Relaxed structures from a DFT study of these cases:
- the reaction C3H9Si* + H2O → C3H10OSi + H* at a full inhibitor layer of chlorotrimethylsilane (bound by SiMe3Cl + H* → SiC3H9* + HCl; 2.5 per nm²) on amorphous HfO2 with 6.7 OH per nm²
- the reaction C3H9OSi* + H2O → C3H10OSi + OH* at a full inhibitor layer of chlorotrimethylsilane (bound by SiMe3Cl + H* → SiC3H9* + HCl; 2.5 per nm²) on amorphous HfO2 with 6.7 OH per nm²
- H2O adsorbed on a full inhibitor layer of chlorotrimethylsilane (bound by SiMe3Cl + H* → SiC3H9* + HCl; 2.5 per nm²) on amorphous HfO2 with 6.7 OH per nm²

They can include metastable forms and reference structures, such as a clean host or a free molecule. Learned potentials proposed many of the starting structures, and made any amorphous part.

A slab (C9H38Hf28O63Si3), relaxed in r2SCAN+rVV10 with the first 49 atoms held:
141
Lattice="11.0452 0 0 -0.3012 10.8186 0 0 0 32.5" pbc="T T F"
H 3.936 6.808 6
O 4.147 7.473 6.655
H 0.503 1.544 7.021
H 2.618 3.776 7.005
O 1.034 0.885 7.479
O 1.971 3.436 7.627
H 6.892 8.544 7.691
O 1.544 9.102 7.869
O 9.528 8.735 8.066
Hf 3.057 7.979 8.209
H 4.377 10.627 8.22
O 2.018 6.307 8.3
O 4.565 9.685 8.312
O 6.901 8.257 8.61
Hf -0.088 9.996 8.559
O 10.165 4.413 8.75
Hf 2.333 1.742 8.914
O 4.261 1.958 8.916
Hf 1.026 4.792 8.981
H 6.879 6.044 8.958
O 9.872 0.572 9.287
O 6.962 5.309 9.578
O 7.571 2.533 9.751
Hf 8.725 8.243 9.782
O 1.72 0.124 9.932
Hf 5.617 9.168 10.042
O 1.548 3.061 10.13
Hf 8.717 4.309 10.109
O 3.958 7.954 10.117
Hf 5.618 2.347 10.356
O 9.403 6.454 10.389
O 10.53 9.066 10.431
O 5.564 0.263 10.567
Hf 8.797 1.012 10.78
O 7.66 9.826 10.836
O 0.983 5.385 10.872
O 5.046 4.194 10.951
O 6.887 7.56 10.973
O 9.74 2.813 11.216
Hf 6.206 5.764 11.69
O 1.466 8.172 11.661
Hf 0.733 10.249 11.7
Hf -0.152 6.857 11.828
Hf 0.517 3.438 11.92
O 7.726 4.499 11.956
O 4.279 2.079 12.061
O 6.846 1.814 12.203
Hf 3.387 7.977 12.179
O 5.192 9.052 12.168
O 9.965 0.184 12.262
O 4.173 6.123 12.347
O 0.997 1.493 12.35
Hf 5.182 0.306 12.645
O 10.282 5.044 12.592
O 2.785 10.194 12.571
Hf 4.038 3.955 12.809
O 9.401 8.105 12.805
Hf 7.376 8.682 12.758
O 2.068 4.013 13.151
O 6.74 6.884 13.475
O 6.718 10.459 13.486
Hf 7.48 3.151 13.581
O 5.803 4.317 13.6
O 0.44 9.911 13.731
O 0.387 6.877 13.915
Hf 10.778 1.069 13.99
O -0.065 3.161 14.198
O 2.994 8.102 14.245
O 8.85 1.749 14.316
O 4.506 0.002 14.558
Hf 10.234 5.157 14.577
O 3.853 2.789 14.831
O 8.288 4.7 14.842
Hf 10.139 8.611 14.754
Hf 2.251 10.078 14.754
O 6.47 1.875 14.91
O 7.917 8.752 14.883
H 5.731 4.904 14.952
O 1.546 1.235 15.078
Hf 1.862 3.344 15.104
Hf 7.888 0.158 15.16
O 3.201 5.224 15.152
Hf 7.46 6.661 15.395
Hf 1.894 6.821 15.375
O 9.604 10.531 15.386
O 9.495 6.84 15.614
O 0.75 5.035 15.818
Hf 4.837 1.458 15.92
O 5.831 5.345 15.873
O 0.982 8.642 15.867
O 3.383 0 16.686
O 6.669 0.26 16.85
Hf 4.164 4.865 16.927
H 10.402 2.999 17.243
O 2.533 3.444 17.165
O 2.911 6.613 17.215
O 6.908 7.379 17.155
H 0.129 1.4 17.275
H 2.74 0.165 17.381
O 5.11 2.962 17.413
H 6.33 6.869 17.734
H 5.984 3.075 17.801
C -0.044 2.314 17.851
H 2.944 7.139 18.016
H 8.352 8.899 18
H 9.204 10.463 18.044
Si 6.76 10.735 18.435
Si 1.545 3.089 18.458
C 8.406 9.869 18.499
H 5.226 8.836 18.573
H 10.395 2.042 18.722
H 0.652 5.365 18.723
O 4.88 5.528 18.67
H 7.834 2.262 18.83
C 5.373 9.742 19.165
H 4.441 10.314 19.151
H 2.253 0.828 19.273
C 7.216 1.536 19.37
C 1.172 4.661 19.377
H 8.687 9.695 19.543
C 2.431 1.866 19.567
H 3.509 2.04 19.558
H 6.24 1.982 19.568
H 2.088 5.141 19.725
H 7.036 7.453 19.877
H 7.616 5.809 20.101
H 3.693 7.902 20.223
H 5.578 9.457 20.199
H 7.695 1.37 20.34
H 0.543 4.47 20.25
Si 5.15 5.855 20.252
C 6.877 6.537 20.449
H 2.086 1.958 20.6
C 3.876 7.07 20.905
H 5.767 3.566 21.024
H 4.023 3.826 21.147
H 2.921 6.582 21.112
C 4.999 4.3 21.277
H 7.092 6.75 21.5
H 4.223 7.505 21.847
H 5.109 4.536 22.34

A slab (C9H40Hf28O64Si3), relaxed in r2SCAN+rVV10 with the first 49 atoms held:
144
Lattice="11.0452 0 0 -0.3012 10.8186 0 0 0 32.5" pbc="T T F"
H 3.936 6.808 6
O 4.147 7.473 6.655
H 0.503 1.544 7.021
H 2.618 3.776 7.005
O 1.034 0.885 7.479
O 1.971 3.436 7.627
H 6.892 8.544 7.691
O 1.544 9.102 7.869
O 9.528 8.735 8.066
Hf 3.057 7.979 8.209
H 4.377 10.627 8.22
O 2.018 6.307 8.3
O 4.565 9.685 8.312
O 6.901 8.257 8.61
Hf -0.088 9.996 8.559
O 10.165 4.413 8.75
Hf 2.333 1.742 8.914
O 4.261 1.958 8.916
Hf 1.026 4.792 8.981
H 6.879 6.044 8.958
O 9.872 0.572 9.287
O 6.962 5.309 9.578
O 7.571 2.533 9.751
Hf 8.725 8.243 9.782
O 1.72 0.124 9.932
Hf 5.617 9.168 10.042
O 1.548 3.061 10.13
Hf 8.717 4.309 10.109
O 3.958 7.954 10.117
Hf 5.618 2.347 10.356
O 9.403 6.454 10.389
O 10.53 9.066 10.431
O 5.564 0.263 10.567
Hf 8.797 1.012 10.78
O 7.66 9.826 10.836
O 0.983 5.385 10.872
O 5.046 4.194 10.951
O 6.887 7.56 10.973
O 9.74 2.813 11.216
Hf 6.206 5.764 11.69
O 1.466 8.172 11.661
Hf 0.733 10.249 11.7
Hf -0.152 6.857 11.828
Hf 0.517 3.438 11.92
O 7.726 4.499 11.956
O 4.279 2.079 12.061
O 6.846 1.814 12.203
Hf 3.387 7.977 12.179
O 5.192 9.052 12.168
O 9.981 0.187 12.252
O 1.012 1.499 12.348
O 4.17 6.127 12.351
Hf 5.189 0.304 12.639
O 10.279 5.048 12.594
O 2.786 10.184 12.585
Hf 4.034 3.953 12.799
O 9.406 8.118 12.794
Hf 7.377 8.656 12.767
O 2.067 4.03 13.15
O 6.767 6.858 13.454
O 6.717 10.449 13.491
Hf 7.48 3.171 13.585
O 5.79 4.307 13.601
O 0.443 9.918 13.727
O 0.397 6.888 13.909
Hf 10.785 1.078 13.981
O -0.058 3.164 14.2
O 8.856 1.76 14.277
O 3.06 8.09 14.282
O 4.514 0.001 14.56
Hf 10.204 5.172 14.578
Hf 10.13 8.617 14.742
O 3.847 2.787 14.813
O 8.268 4.709 14.842
Hf 2.237 10.104 14.76
O 7.945 8.77 14.902
O 6.504 1.886 14.974
H 5.714 4.876 14.979
Hf 7.907 0.17 15.141
O 1.561 1.233 15.074
Hf 1.856 3.363 15.101
H 4.69 7.971 15.104
O 3.187 5.228 15.177
Hf 1.87 6.816 15.393
O 9.62 10.554 15.381
Hf 7.408 6.685 15.482
O 9.481 6.856 15.57
O 5.438 7.989 15.743
O 0.73 5.046 15.817
Hf 4.826 1.478 15.909
O 5.813 5.291 15.905
O 0.998 8.657 15.856
H 5.517 8.909 16.036
O 3.102 10.813 16.692
O 6.632 0.08 16.799
Hf 4.146 4.871 16.964
H 0.054 1.432 17.205
H 10.361 3.052 17.212
O 2.517 3.434 17.163
O 2.859 6.598 17.247
H 2.777 0.154 17.404
O 5.085 2.948 17.434
O 7.389 6.875 17.447
C 10.946 2.338 17.799
H 5.973 3.088 17.782
H 6.63 6.61 17.977
H 2.903 7.133 18.042
H 8.407 8.791 18.024
H 9.178 10.399 17.991
Si 1.505 3.058 18.434
Si 6.725 10.571 18.391
C 8.41 9.788 18.473
H 5.346 8.527 18.556
H 10.338 2.059 18.666
O 4.835 5.514 18.722
H 0.623 5.326 18.767
H 7.705 2.108 18.865
H 4.414 9.969 18.982
C 5.388 9.483 19.085
H 2.072 0.748 19.208
C 7.073 1.358 19.352
C 1.156 4.608 19.396
C 2.345 1.766 19.503
H 6.075 1.778 19.492
H 3.432 1.858 19.46
H 8.701 9.672 19.522
H 2.077 5.082 19.739
H 5.555 9.278 20.145
H 7.539 5.626 20.244
H 7.02 7.299 20.167
H 7.494 1.184 20.346
H 0.541 4.398 20.275
Si 5.067 5.736 20.329
H 3.675 7.821 20.364
H 2.044 1.87 20.549
C 6.808 6.337 20.637
H 5.572 3.377 20.949
C 3.821 6.959 21.017
H 3.84 3.702 21.074
C 4.833 4.124 21.246
H 2.846 6.497 21.189
H 6.986 6.44 21.711
H 4.166 7.345 21.98
H 4.94 4.282 22.323

A slab (C9H40Hf28O64Si3), relaxed in r2SCAN+rVV10 with the first 49 atoms held:
144
Lattice="11.0452 0 0 -0.3012 10.8186 0 0 0 32.5" pbc="T T F"
H 3.936 6.808 6
O 4.147 7.473 6.655
H 0.503 1.544 7.021
H 2.618 3.776 7.005
O 1.034 0.885 7.479
O 1.971 3.436 7.627
H 6.892 8.544 7.691
O 1.544 9.102 7.869
O 9.528 8.735 8.066
Hf 3.057 7.979 8.209
H 4.377 10.627 8.22
O 2.018 6.307 8.3
O 4.565 9.685 8.312
O 6.901 8.257 8.61
Hf -0.088 9.996 8.559
O 10.165 4.413 8.75
Hf 2.333 1.742 8.914
O 4.261 1.958 8.916
Hf 1.026 4.792 8.981
H 6.879 6.044 8.958
O 9.872 0.572 9.287
O 6.962 5.309 9.578
O 7.571 2.533 9.751
Hf 8.725 8.243 9.782
O 1.72 0.124 9.932
Hf 5.617 9.168 10.042
O 1.548 3.061 10.13
Hf 8.717 4.309 10.109
O 3.958 7.954 10.117
Hf 5.618 2.347 10.356
O 9.403 6.454 10.389
O 10.53 9.066 10.431
O 5.564 0.263 10.567
Hf 8.797 1.012 10.78
O 7.66 9.826 10.836
O 0.983 5.385 10.872
O 5.046 4.194 10.951
O 6.887 7.56 10.973
O 9.74 2.813 11.216
Hf 6.206 5.764 11.69
O 1.466 8.172 11.661
Hf 0.733 10.249 11.7
Hf -0.152 6.857 11.828
Hf 0.517 3.438 11.92
O 7.726 4.499 11.956
O 4.279 2.079 12.061
O 6.846 1.814 12.203
Hf 3.387 7.977 12.179
O 5.192 9.052 12.168
O 9.977 0.188 12.256
O 1.009 1.499 12.351
O 4.173 6.128 12.354
Hf 5.186 0.303 12.641
O 10.278 5.047 12.593
O 2.784 10.184 12.583
Hf 4.036 3.952 12.806
O 9.408 8.116 12.791
Hf 7.379 8.662 12.764
O 2.066 4.034 13.15
O 6.775 6.86 13.45
O 6.719 10.452 13.486
Hf 7.474 3.169 13.584
O 5.789 4.308 13.615
O 0.44 9.916 13.727
O 0.392 6.886 13.912
Hf 10.783 1.078 13.985
O -0.058 3.167 14.203
O 8.855 1.763 14.286
O 3.06 8.086 14.281
Hf 10.203 5.171 14.576
O 4.212 10.801 14.56
Hf 10.127 8.614 14.737
O 3.838 2.771 14.803
O 8.263 4.715 14.846
Hf 2.233 10.099 14.761
O 7.947 8.771 14.889
O 6.496 1.876 14.959
H 5.709 4.862 15.032
Hf 7.904 0.169 15.14
O 1.556 1.23 15.077
Hf 1.857 3.363 15.103
H 4.693 7.961 15.107
O 3.183 5.214 15.192
Hf 1.878 6.809 15.392
O 9.617 10.551 15.382
Hf 7.392 6.676 15.473
O 9.471 6.851 15.581
O 5.451 7.975 15.734
O 0.724 5.051 15.822
Hf 4.822 1.468 15.903
O 5.818 5.287 15.949
O 0.993 8.651 15.855
H 5.522 8.886 16.054
O 3.089 10.812 16.692
O 6.617 0.082 16.795
Hf 4.134 4.863 17.005
H 10.379 2.996 17.151
O 2.502 3.44 17.166
O 2.9 6.637 17.228
H 0.08 1.389 17.273
H 2.746 0.177 17.383
O 5.083 2.927 17.417
O 7.371 6.989 17.445
C 10.949 2.328 17.805
H 5.95 3.055 17.815
H 8.572 9.069 17.76
H 8.189 6.949 17.943
H 2.919 7.154 18.036
H 9.156 10.669 18.244
Si 1.48 3.11 18.442
Si 6.672 10.527 18.384
H 5.545 8.337 18.492
C 8.423 9.889 18.463
H 10.312 2.108 18.668
H 0.536 5.368 18.651
H 4.408 9.676 18.783
O 4.582 5.313 18.87
H 7.527 2.056 19.028
C 5.416 9.303 18.987
H 2.245 0.865 19.244
C 1.061 4.69 19.328
C 6.889 1.26 19.428
H 5.87 1.642 19.522
H 8.634 9.507 19.467
C 2.336 1.901 19.583
H 3.398 2.138 19.67
H 1.959 5.196 19.685
H 6.918 7.058 19.982
H 5.513 9.15 20.064
H 0.417 4.494 20.19
H 7.382 5.382 20.246
H 7.251 1.041 20.437
Si 4.935 5.637 20.432
H 3.643 7.783 20.4
H 1.902 1.937 20.585
C 6.715 6.177 20.591
H 5.324 3.28 21.149
C 3.773 6.953 21.097
H 2.786 6.538 21.315
H 3.654 3.765 21.461
C 4.691 4.106 21.48
H 6.966 6.398 21.632
H 4.159 7.374 22.03
H 4.947 4.319 22.522

A slab (C9H38Hf28O63Si3), relaxed in r2SCAN+rVV10 with the first 49 atoms held:
141
Lattice="11.0452 0 0 -0.3012 10.8186 0 0 0 32.5" pbc="T T F"
H 3.936 6.808 6
O 4.147 7.473 6.655
H 0.503 1.544 7.021
H 2.618 3.776 7.005
O 1.034 0.885 7.479
O 1.971 3.436 7.627
H 6.892 8.544 7.691
O 1.544 9.102 7.869
O 9.528 8.735 8.066
Hf 3.057 7.979 8.209
H 4.377 10.627 8.22
O 2.018 6.307 8.3
O 4.565 9.685 8.312
O 6.901 8.257 8.61
Hf -0.088 9.996 8.559
O 10.165 4.413 8.75
Hf 2.333 1.742 8.914
O 4.261 1.958 8.916
Hf 1.026 4.792 8.981
H 6.879 6.044 8.958
O 9.872 0.572 9.287
O 6.962 5.309 9.578
O 7.571 2.533 9.751
Hf 8.725 8.243 9.782
O 1.72 0.124 9.932
Hf 5.617 9.168 10.042
O 1.548 3.061 10.13
Hf 8.717 4.309 10.109
O 3.958 7.954 10.117
Hf 5.618 2.347 10.356
O 9.403 6.454 10.389
O 10.53 9.066 10.431
O 5.564 0.263 10.567
Hf 8.797 1.012 10.78
O 7.66 9.826 10.836
O 0.983 5.385 10.872
O 5.046 4.194 10.951
O 6.887 7.56 10.973
O 9.74 2.813 11.216
Hf 6.206 5.764 11.69
O 1.466 8.172 11.661
Hf 0.733 10.249 11.7
Hf -0.152 6.857 11.828
Hf 0.517 3.438 11.92
O 7.726 4.499 11.956
O 4.279 2.079 12.061
O 6.846 1.814 12.203
Hf 3.387 7.977 12.179
O 5.192 9.052 12.168
O 9.967 0.188 12.262
O 4.173 6.125 12.348
O 0.999 1.495 12.354
Hf 5.184 0.307 12.647
O 10.28 5.044 12.591
O 2.783 10.197 12.573
Hf 4.036 3.953 12.81
O 9.4 8.107 12.809
Hf 7.373 8.673 12.762
O 2.064 4.03 13.149
O 6.749 6.876 13.472
O 6.726 10.456 13.48
Hf 7.469 3.157 13.581
O 5.797 4.324 13.613
O 0.438 9.913 13.73
O 0.393 6.873 13.91
Hf 10.777 1.072 13.993
O -0.061 3.164 14.2
O 2.994 8.1 14.242
O 8.848 1.759 14.321
Hf 10.241 5.155 14.576
O 4.212 10.8 14.561
Hf 10.143 8.612 14.748
O 3.838 2.765 14.783
Hf 2.25 10.079 14.751
O 6.463 1.863 14.897
O 8.292 4.702 14.851
O 7.902 8.74 14.904
H 5.67 4.98 14.979
O 1.54 1.232 15.081
Hf 1.866 3.351 15.103
Hf 7.88 0.165 15.154
O 3.189 5.206 15.181
Hf 7.478 6.637 15.407
Hf 1.903 6.818 15.374
O 9.595 10.528 15.383
O 9.509 6.84 15.611
O 0.747 5.039 15.827
Hf 4.818 1.47 15.901
O 5.789 5.427 15.888
O 0.977 8.641 15.862
O 3.361 0.025 16.686
O 6.65 0.246 16.843
Hf 4.156 4.893 16.989
H 10.469 2.874 17.145
O 2.549 3.439 17.16
O 2.959 6.684 17.196
H 2.674 0.249 17.32
O 5.156 2.987 17.348
O 7.08 7.165 17.281
H 0.184 1.29 17.369
H 6.025 3.089 17.747
H 8.661 9.322 17.688
C -0.004 2.256 17.845
H 7.71 7.67 17.797
H 2.956 7.202 18.003
H 5.381 8.501 18.402
Si 6.63 10.623 18.421
Si 1.545 3.112 18.452
C 8.367 9.926 18.55
H 0.513 5.336 18.592
H 9.104 10.729 18.624
H 10.395 2.086 18.713
H 4.328 9.876 18.791
O 4.569 5.305 18.873
C 5.314 9.436 18.963
H 7.551 2.112 19.15
H 2.567 0.965 19.249
C 1.062 4.699 19.29
H 8.469 9.308 19.447
C 6.876 1.327 19.509
H 5.869 1.741 19.58
C 2.466 1.987 19.623
H 1.938 5.25 19.635
H 3.471 2.373 19.801
H 6.834 7.2 19.901
H 5.41 9.213 20.028
H 0.422 4.505 20.155
H 7.373 5.552 20.195
H 3.551 7.817 20.302
Si 4.918 5.716 20.415
H 7.197 1.072 20.523
C 6.678 6.326 20.532
H 1.956 1.924 20.588
C 3.716 7.021 21.029
H 5.372 3.403 21.23
H 2.746 6.582 21.277
C 4.739 4.236 21.545
H 3.708 3.88 21.589
H 6.937 6.585 21.563
H 4.095 7.494 21.939
H 5.036 4.506 22.563

A slab (C6H30Hf28O63Si2), relaxed in r2SCAN+rVV10 with the first 49 atoms held:
129
Lattice="11.0452 0 0 -0.3012 10.8186 0 0 0 32.5" pbc="T T F"
H 3.936 6.808 6
O 4.147 7.473 6.655
H 0.503 1.544 7.021
H 2.618 3.776 7.005
O 1.034 0.885 7.479
O 1.971 3.436 7.627
H 6.892 8.544 7.691
O 1.544 9.102 7.869
O 9.528 8.735 8.066
Hf 3.057 7.979 8.209
H 4.377 10.627 8.22
O 2.018 6.307 8.3
O 4.565 9.685 8.312
O 6.901 8.257 8.61
Hf -0.088 9.996 8.559
O 10.165 4.413 8.75
Hf 2.333 1.742 8.914
O 4.261 1.958 8.916
Hf 1.026 4.792 8.981
H 6.879 6.044 8.958
O 9.872 0.572 9.287
O 6.962 5.309 9.578
O 7.571 2.533 9.751
Hf 8.725 8.243 9.782
O 1.72 0.124 9.932
Hf 5.617 9.168 10.042
O 1.548 3.061 10.13
Hf 8.717 4.309 10.109
O 3.958 7.954 10.117
Hf 5.618 2.347 10.356
O 9.403 6.454 10.389
O 10.53 9.066 10.431
O 5.564 0.263 10.567
Hf 8.797 1.012 10.78
O 7.66 9.826 10.836
O 0.983 5.385 10.872
O 5.046 4.194 10.951
O 6.887 7.56 10.973
O 9.74 2.813 11.216
Hf 6.206 5.764 11.69
O 1.466 8.172 11.661
Hf 0.733 10.249 11.7
Hf -0.152 6.857 11.828
Hf 0.517 3.438 11.92
O 7.726 4.499 11.956
O 4.279 2.079 12.061
O 6.846 1.814 12.203
Hf 3.387 7.977 12.179
O 5.192 9.052 12.168
O 9.964 0.186 12.262
O 4.172 6.125 12.343
O 0.995 1.492 12.352
Hf 5.178 0.305 12.645
O 10.28 5.043 12.587
O 2.786 10.198 12.569
Hf 4.031 3.96 12.807
O 9.401 8.111 12.818
Hf 7.374 8.669 12.765
O 2.063 4.001 13.147
O 6.765 6.868 13.464
O 6.723 10.452 13.492
Hf 7.475 3.153 13.578
O 5.801 4.319 13.588
O 0.44 9.917 13.73
O 0.401 6.871 13.904
Hf 10.777 1.072 13.992
O -0.065 3.163 14.203
O 3.001 8.113 14.247
O 8.848 1.755 14.318
O 4.504 0.008 14.559
Hf 10.252 5.156 14.57
O 3.857 2.796 14.838
O 8.297 4.713 14.836
Hf 10.152 8.615 14.756
Hf 2.251 10.085 14.752
O 6.479 1.874 14.922
H 5.671 5.041 14.87
O 7.888 8.724 14.928
O 1.541 1.238 15.081
Hf 1.867 3.352 15.112
O 3.197 5.229 15.106
Hf 7.873 0.168 15.162
Hf 7.502 6.625 15.403
Hf 1.908 6.815 15.374
O 9.588 10.525 15.381
O 9.532 6.84 15.615
O 0.755 5.038 15.818
O 5.782 5.473 15.79
Hf 4.834 1.465 15.927
O 0.98 8.649 15.858
O 3.362 0.022 16.692
O 6.6 0.205 16.834
Hf 4.189 4.875 16.91
H 10.488 2.83 17.24
O 2.523 3.485 17.172
O 2.895 6.593 17.216
H 2.681 0.221 17.341
O 5.113 2.964 17.401
O 7.189 6.996 17.361
H 0.267 1.284 17.483
H 8.582 9.248 17.666
C 0.042 2.247 17.949
H 7.867 7.442 17.872
H 5.196 8.411 17.924
H 5.883 3.084 17.963
H 3.041 7.151 17.983
H 5.85 6.172 18.363
Si 6.497 10.446 18.385
Si 1.567 3.182 18.498
O 5.075 5.593 18.498
C 8.263 9.839 18.528
H 0.538 5.421 18.605
H 8.955 10.683 18.597
C 5.209 9.151 18.725
H 10.453 2.063 18.822
H 4.223 9.616 18.786
H 2.942 1.232 19.272
C 1.07 4.78 19.311
H 7.303 1.853 19.38
H 8.401 9.232 19.427
C 6.605 1.038 19.595
H 5.591 1.443 19.607
C 2.564 2.162 19.705
H 1.941 5.327 19.679
H 5.403 8.621 19.662
H 3.43 2.734 20.049
H 0.415 4.587 20.165
H 6.825 0.69 20.608
H 1.968 1.9 20.583

A slab (C6H30Hf28O63Si2), relaxed in r2SCAN+rVV10 with the first 49 atoms held:
129
Lattice="11.0452 0 0 -0.3012 10.8186 0 0 0 32.5" pbc="T T F"
H 3.936 6.808 6
O 4.146 7.474 6.655
H 0.503 1.544 7.021
H 2.618 3.776 7.005
O 1.034 0.885 7.479
O 1.971 3.436 7.627
H 6.892 8.544 7.691
O 1.544 9.102 7.87
O 9.528 8.735 8.066
Hf 3.057 7.979 8.209
H 4.377 10.627 8.22
O 2.018 6.307 8.3
O 4.565 9.685 8.312
O 6.901 8.256 8.61
Hf -0.088 9.996 8.558
O 10.165 4.413 8.75
Hf 2.333 1.742 8.914
O 4.261 1.958 8.916
Hf 1.026 4.792 8.981
H 6.879 6.044 8.958
O 9.872 0.572 9.287
O 6.962 5.309 9.578
O 7.57 2.533 9.751
Hf 8.725 8.243 9.782
O 1.72 0.124 9.932
Hf 5.617 9.168 10.042
O 1.548 3.061 10.13
Hf 8.717 4.309 10.109
O 3.958 7.954 10.117
Hf 5.618 2.347 10.356
O 9.403 6.454 10.39
O 10.53 9.066 10.431
O 5.564 0.263 10.567
Hf 8.797 1.012 10.78
O 7.66 9.826 10.836
O 0.983 5.385 10.872
O 5.046 4.194 10.951
O 6.887 7.56 10.973
O 9.74 2.813 11.216
Hf 6.206 5.764 11.69
O 1.466 8.172 11.661
Hf 0.732 10.249 11.7
Hf -0.152 6.857 11.828
Hf 0.517 3.438 11.92
O 7.726 4.499 11.956
O 4.279 2.08 12.061
O 6.846 1.814 12.203
Hf 3.387 7.977 12.179
O 5.192 9.052 12.168
O 9.965 0.185 12.261
O 4.168 6.121 12.343
O 0.995 1.493 12.352
Hf 5.182 0.305 12.645
O 10.281 5.042 12.586
O 2.785 10.198 12.57
Hf 4.033 3.959 12.802
O 9.399 8.109 12.814
Hf 7.372 8.669 12.766
O 2.066 4.002 13.153
O 6.746 6.873 13.469
O 6.719 10.452 13.498
Hf 7.481 3.15 13.582
O 5.801 4.31 13.588
O 0.439 9.916 13.732
O 0.4 6.874 13.898
Hf 10.774 1.069 13.991
O -0.067 3.159 14.201
O 3 8.114 14.243
O 8.846 1.746 14.317
O 4.499 0.02 14.558
Hf 10.244 5.155 14.569
O 8.296 4.704 14.837
Hf 10.142 8.617 14.758
Hf 2.25 10.09 14.751
O 6.482 1.874 14.93
O 3.86 2.809 14.863
H 5.713 4.963 14.888
O 7.899 8.734 14.914
O 1.543 1.238 15.082
Hf 1.861 3.348 15.113
O 3.192 5.236 15.126
Hf 7.875 0.158 15.171
Hf 7.496 6.645 15.412
Hf 1.895 6.826 15.36
O 9.592 10.528 15.386
O 9.531 6.839 15.6
O 0.752 5.039 15.814
O 5.811 5.401 15.811
Hf 4.842 1.462 15.936
O 0.983 8.647 15.862
O 3.366 0.018 16.697
O 6.594 0.193 16.839
Hf 4.18 4.873 16.884
O 2.52 3.495 17.168
O 2.941 6.638 17.188
H 2.684 0.215 17.346
H 10.476 2.846 17.29
O 7.124 7.143 17.282
O 5.112 2.979 17.406
H 0.294 1.313 17.468
H 6.535 6.607 17.831
H 2.942 7.22 17.95
C 0.056 2.256 17.969
H 5.872 3.066 17.987
H 5.193 8.466 18.046
H 8.39 8.907 17.961
H 9.011 10.564 18.195
Si 6.538 10.481 18.404
Si 1.575 3.206 18.506
C 8.275 9.828 18.534
H 0.542 5.446 18.587
O 4.954 5.499 18.616
H 10.489 2.023 18.846
C 5.231 9.22 18.834
H 4.25 9.693 18.921
H 4.796 6.269 19.162
H 2.945 1.263 19.299
H 7.361 1.932 19.297
C 1.075 4.813 19.3
C 6.67 1.124 19.562
H 5.654 1.527 19.588
H 8.508 9.593 19.577
C 2.587 2.208 19.717
H 1.947 5.362 19.663
H 5.471 8.73 19.783
H 3.467 2.78 20.024
H 0.419 4.632 20.156
H 6.919 0.817 20.582
H 2.009 1.975 20.615
